Relaxed structures: Pnma GeS(100) on Fm-3m Tl2PtCl6(100)

6 cells of GeS(100) on 2 of Tl2PtCl6(100), with [010] along [011]; the film is strained by +3.7% and −4.8% in the plane and +1.0% along its normal. The learned potential PET-MAD placed the film on the substrate, for up to three pairs of terminations. DFT then relaxed up to 6 Å on each side of the interface, with the rest of the substrate held and the rest of the film rigid, and the same atoms of each slab alone.

The interface (48 Cl, 60 Ge, 8 Pt, 60 S and 16 Tl atoms), relaxed in r2SCAN+rVV10:
192
Lattice="6.8572 0 0 0 13.7145 0 0 0 60.48" pbc="T T F"
Cl 3.421 3.421 7.125
Cl 3.421 10.279 7.125
Tl 3.414 -0.001 7.452
Tl 3.414 6.856 7.452
Cl 1.784 1.765 9.487
Cl 5.074 1.772 9.474
Pt 3.425 3.422 9.461
Cl 1.772 5.069 9.482
Cl 5.062 5.084 9.478
Cl 1.784 8.622 9.487
Cl 5.074 8.629 9.474
Pt 3.425 10.28 9.461
Cl 1.772 11.927 9.482
Cl 5.062 11.941 9.478
Cl 3.431 3.424 11.801
Cl 3.431 10.281 11.801
Tl 0.006 3.426 11.906
Tl 0.006 10.283 11.906
Tl 3.431 6.853 11.974
Tl 3.431 13.71 11.974
Cl 6.855 6.856 12.051
Cl 6.855 13.713 12.051
Pt 0 0 14.387
Cl 1.646 1.646 14.387
Cl 5.212 1.646 14.387
Cl 1.646 5.212 14.387
Cl 5.212 5.212 14.387
Pt 0 6.857 14.387
Cl 1.646 8.503 14.387
Cl 5.212 8.503 14.387
Cl 1.646 12.069 14.387
Cl 5.212 12.069 14.387
Cl 0 0 16.714
Cl 0 6.857 16.714
Tl 3.429 0 16.811
Tl 0 3.429 16.811
Tl 3.429 6.857 16.811
Tl 0 10.286 16.811
Cl 3.429 3.429 16.908
Cl 3.429 10.286 16.908
Cl 1.783 1.783 19.236
Cl 5.074 1.783 19.236
Pt 3.429 3.429 19.236
Cl 1.783 5.074 19.236
Cl 5.074 5.074 19.236
Cl 1.783 8.64 19.236
Cl 5.074 8.64 19.236
Pt 3.429 10.286 19.236
Cl 1.783 11.931 19.236
Cl 5.074 11.931 19.236
Tl 0.002 3.439 21.626
Cl 3.429 3.433 21.563
Cl 3.429 10.285 21.565
Tl 3.43 6.867 21.702
Tl 0.002 10.278 21.655
Tl 3.431 13.706 21.689
Cl -0.001 6.874 21.805
Cl 0.003 13.693 21.785
Pt 0.003 0.002 24.12
Cl 1.647 1.654 24.091
Cl 5.214 1.652 24.09
Cl 1.649 5.218 24.121
Cl 5.211 5.216 24.124
Pt 0.001 6.866 24.149
Cl 1.645 8.516 24.145
Cl 5.213 8.515 24.148
Cl 1.648 12.067 24.131
Cl 5.218 12.065 24.129
Tl 0.003 3.437 26.047
Tl 0.004 10.287 26.157
Cl 0.001 0.037 26.446
Cl 0.004 6.848 26.474
Ge 1.731 4.126 29.228
Ge 5.176 4.128 29.229
Ge 1.722 8.661 29.172
Ge 5.186 8.662 29.172
Ge 1.757 13.315 29.211
Ge 5.151 13.315 29.214
S 0.025 2.495 29.547
S 3.455 2.52 29.516
S 3.455 7.062 29.459
S 0.025 11.691 29.474
S 3.454 11.651 29.46
S 0.025 7.053 29.573
S 1.739 9.363 31.505
S 5.168 9.363 31.506
S 1.746 0.208 31.589
S 5.162 0.208 31.592
S 1.743 4.797 31.567
S 5.165 4.798 31.567
Ge 3.454 6.436 31.827
Ge 0.025 10.986 31.811
Ge 3.454 10.989 31.8
Ge 0.026 1.822 31.897
Ge 3.454 1.839 31.878
Ge 0.026 6.413 31.911
Ge 1.741 3.064 34.566
Ge 5.169 3.064 34.566
Ge 1.741 7.635 34.566
Ge 5.169 7.635 34.566
Ge 1.741 12.207 34.566
Ge 5.169 12.207 34.566
S 0.025 0.124 34.856
S 3.454 0.124 34.856
S 0.025 4.696 34.856
S 3.454 4.696 34.856
S 0.025 9.267 34.856
S 3.454 9.267 34.856
S 1.74 2.41 36.934
S 5.168 2.41 36.934
S 1.74 6.981 36.934
S 5.168 6.981 36.934
S 1.74 11.553 36.934
S 5.168 11.553 36.934
Ge 0.023 0.776 37.22
Ge 3.452 0.776 37.22
Ge 0.023 5.348 37.22
Ge 3.452 5.348 37.22
Ge 0.023 9.919 37.22
Ge 3.452 9.919 37.22
Ge 1.737 4.192 39.874
Ge 5.166 4.192 39.874
Ge 1.737 8.764 39.874
Ge 5.166 8.764 39.874
Ge 1.737 13.335 39.874
Ge 5.166 13.335 39.874
S 0.024 2.56 40.168
S 3.452 2.56 40.168
S 0.024 7.132 40.168
S 3.452 7.132 40.168
S 0.024 11.703 40.168
S 3.452 11.703 40.168
S 1.739 0.273 42.237
S 5.167 0.273 42.237
S 1.739 4.845 42.237
S 5.167 4.845 42.237
S 1.739 9.416 42.237
S 5.167 9.416 42.237
Ge 0.028 1.907 42.531
Ge 3.456 1.907 42.531
Ge 0.028 6.479 42.531
Ge 3.456 6.479 42.531
Ge 0.028 11.05 42.531
Ge 3.456 11.05 42.531
Ge 1.741 3.064 45.19
Ge 5.169 3.064 45.19
Ge 1.741 7.635 45.19
Ge 5.169 7.635 45.19
Ge 1.741 12.207 45.19
Ge 5.169 12.207 45.19
S 0.025 0.124 45.479
S 3.454 0.124 45.479
S 0.025 4.696 45.479
S 3.454 4.696 45.479
S 0.025 9.267 45.479
S 3.454 9.267 45.479
S 1.74 2.41 47.557
S 5.168 2.41 47.557
S 1.74 6.981 47.557
S 5.168 6.981 47.557
S 1.74 11.553 47.557
S 5.168 11.553 47.557
Ge 0.023 0.776 47.844
Ge 3.452 0.776 47.844
Ge 0.023 5.348 47.844
Ge 3.452 5.348 47.844
Ge 0.023 9.919 47.844
Ge 3.452 9.919 47.844
Ge 1.741 4.231 50.613
Ge 5.17 4.231 50.613
Ge 1.741 8.803 50.613
Ge 5.17 8.803 50.613
Ge 1.741 13.374 50.613
Ge 5.17 13.374 50.613
S 0.026 2.605 50.926
S 3.455 2.605 50.926
S 0.026 7.176 50.926
S 3.455 7.176 50.926
S 0.026 11.748 50.926
S 3.455 11.748 50.926
S 1.74 0.332 52.946
S 5.168 0.332 52.946
S 1.74 4.903 52.946
S 5.168 4.903 52.946
S 1.74 9.475 52.946
S 5.168 9.475 52.946
Ge 0.026 1.958 53.274
Ge 3.455 1.958 53.274
Ge 0.026 6.529 53.274
Ge 3.455 6.529 53.274
Ge 0.026 11.101 53.274
Ge 3.455 11.101 53.274

The strained slab of Pnma GeS(100) alone (60 Ge and 60 S atoms), relaxed in r2SCAN+rVV10:
120
Lattice="6.8572 0 0 0 13.7145 0 0 0 38.4" pbc="T T F"
Ge 1.741 4.146 7.167
Ge 5.17 4.147 7.165
Ge 1.741 8.716 7.166
Ge 5.17 8.718 7.164
Ge 1.741 13.289 7.165
Ge 5.17 13.289 7.165
S 0.026 2.529 7.465
S 3.456 2.529 7.465
S 0.025 7.099 7.465
S 3.457 7.099 7.465
S 0.027 11.67 7.465
S 3.455 11.67 7.465
S 1.74 0.229 9.508
S 5.168 0.23 9.508
S 1.74 4.801 9.509
S 5.168 4.802 9.507
S 1.74 9.372 9.508
S 5.168 9.372 9.507
Ge 0.025 1.854 9.81
Ge 3.454 1.854 9.81
Ge 0.025 6.425 9.81
Ge 3.454 6.425 9.81
Ge 0.025 10.996 9.81
Ge 3.454 10.996 9.81
Ge 1.741 2.985 12.559
Ge 5.17 2.985 12.559
Ge 1.741 7.557 12.559
Ge 5.17 7.557 12.559
Ge 1.741 12.128 12.559
Ge 5.17 12.128 12.559
S 0.025 0.046 12.849
S 3.454 0.046 12.849
S 0.025 4.617 12.849
S 3.454 4.617 12.849
S 0.025 9.189 12.849
S 3.454 9.189 12.849
S 1.74 2.332 14.927
S 5.169 2.332 14.927
S 1.74 6.903 14.927
S 5.169 6.903 14.927
S 1.74 11.475 14.927
S 5.169 11.475 14.927
Ge 0.023 0.698 15.213
Ge 3.452 0.698 15.213
Ge 0.023 5.269 15.213
Ge 3.452 5.269 15.213
Ge 0.023 9.841 15.213
Ge 3.452 9.841 15.213
Ge 1.738 4.114 17.867
Ge 5.166 4.114 17.867
Ge 1.738 8.685 17.867
Ge 5.166 8.685 17.867
Ge 1.738 13.257 17.867
Ge 5.166 13.257 17.867
S 0.024 2.482 18.162
S 3.453 2.482 18.162
S 0.024 7.053 18.162
S 3.453 7.053 18.162
S 0.024 11.625 18.162
S 3.453 11.625 18.162
S 1.739 0.195 20.23
S 5.168 0.195 20.23
S 1.739 4.766 20.23
S 5.168 4.766 20.23
S 1.739 9.338 20.23
S 5.168 9.338 20.23
Ge 0.028 1.829 20.524
Ge 3.456 1.829 20.524
Ge 0.028 6.4 20.524
Ge 3.456 6.4 20.524
Ge 0.028 10.972 20.524
Ge 3.456 10.972 20.524
Ge 1.741 2.985 23.183
Ge 5.17 2.985 23.183
Ge 1.741 7.557 23.183
Ge 5.17 7.557 23.183
Ge 1.741 12.128 23.183
Ge 5.17 12.128 23.183
S 0.025 0.046 23.473
S 3.454 0.046 23.473
S 0.025 4.617 23.473
S 3.454 4.617 23.473
S 0.025 9.189 23.473
S 3.454 9.189 23.473
S 1.74 2.332 25.55
S 5.169 2.332 25.55
S 1.74 6.903 25.55
S 5.169 6.903 25.55
S 1.74 11.475 25.55
S 5.169 11.475 25.55
Ge 0.023 0.698 25.837
Ge 3.452 0.698 25.837
Ge 0.023 5.269 25.837
Ge 3.452 5.269 25.837
Ge 0.023 9.841 25.837
Ge 3.452 9.841 25.837
Ge 1.741 4.153 28.606
Ge 5.17 4.153 28.606
Ge 1.741 8.724 28.606
Ge 5.17 8.724 28.606
Ge 1.741 13.296 28.606
Ge 5.17 13.296 28.606
S 0.027 2.527 28.919
S 3.455 2.527 28.919
S 0.027 7.098 28.919
S 3.455 7.098 28.919
S 0.027 11.669 28.919
S 3.455 11.669 28.919
S 1.74 0.253 30.939
S 5.169 0.253 30.939
S 1.74 4.825 30.939
S 5.169 4.825 30.939
S 1.74 9.396 30.939
S 5.169 9.396 30.939
Ge 0.026 1.88 31.267
Ge 3.455 1.88 31.267
Ge 0.026 6.451 31.267
Ge 3.455 6.451 31.267
Ge 0.026 11.023 31.267
Ge 3.455 11.023 31.267
